Relaxed surfaces of HgCdSbCl (Pmma)

Miller indices refer to the conventional cell with roughly a = 11.3 Å, b = 5.0 Å, c = 9.2 Å. A slab's termination, or an adsorbate's site, needn't be the most stable one. Unless it was free, the lattice is the bulk crystal's, which may come from another functional.

A (001) slab (8 Cd, 8 Cl, 8 Hg and 8 Sb atoms), relaxed in r2SCAN+rVV10:
32
Lattice="5.0123 0 0 0 11.3181 0 0 0 32.9205" pbc="T T F"
Cl 2.506 8.489 7.224
Cd 2.506 6.696 9.011
Cd 2.506 10.281 9.011
Sb 0 0.16 9.103
Sb 0 5.5 9.103
Hg 0 2.83 9.217
Cl 2.506 8.489 10.953
Hg 0 5.688 11.79
Hg 0 11.29 11.79
Cl 2.506 2.83 12.659
Cd 2.506 0.995 14.54
Cd 2.506 4.664 14.54
Sb 0 5.818 14.481
Sb 0 11.159 14.481
Hg 0 8.489 14.555
Cl 2.506 2.83 16.386
Cl 2.506 8.489 16.535
Sb 0 0.159 18.44
Hg 0 2.83 18.365
Sb 0 5.5 18.44
Cd 2.506 6.654 18.38
Cd 2.506 10.323 18.38
Cl 2.506 8.489 20.261
Hg 0 0.029 21.131
Hg 0 5.631 21.131
Cl 2.506 2.83 21.967
Hg 0 8.489 23.703
Sb 0 5.819 23.817
Sb 0 11.159 23.817
Cd 2.506 1.037 23.91
Cd 2.506 4.622 23.91
Cl 2.506 2.83 25.696
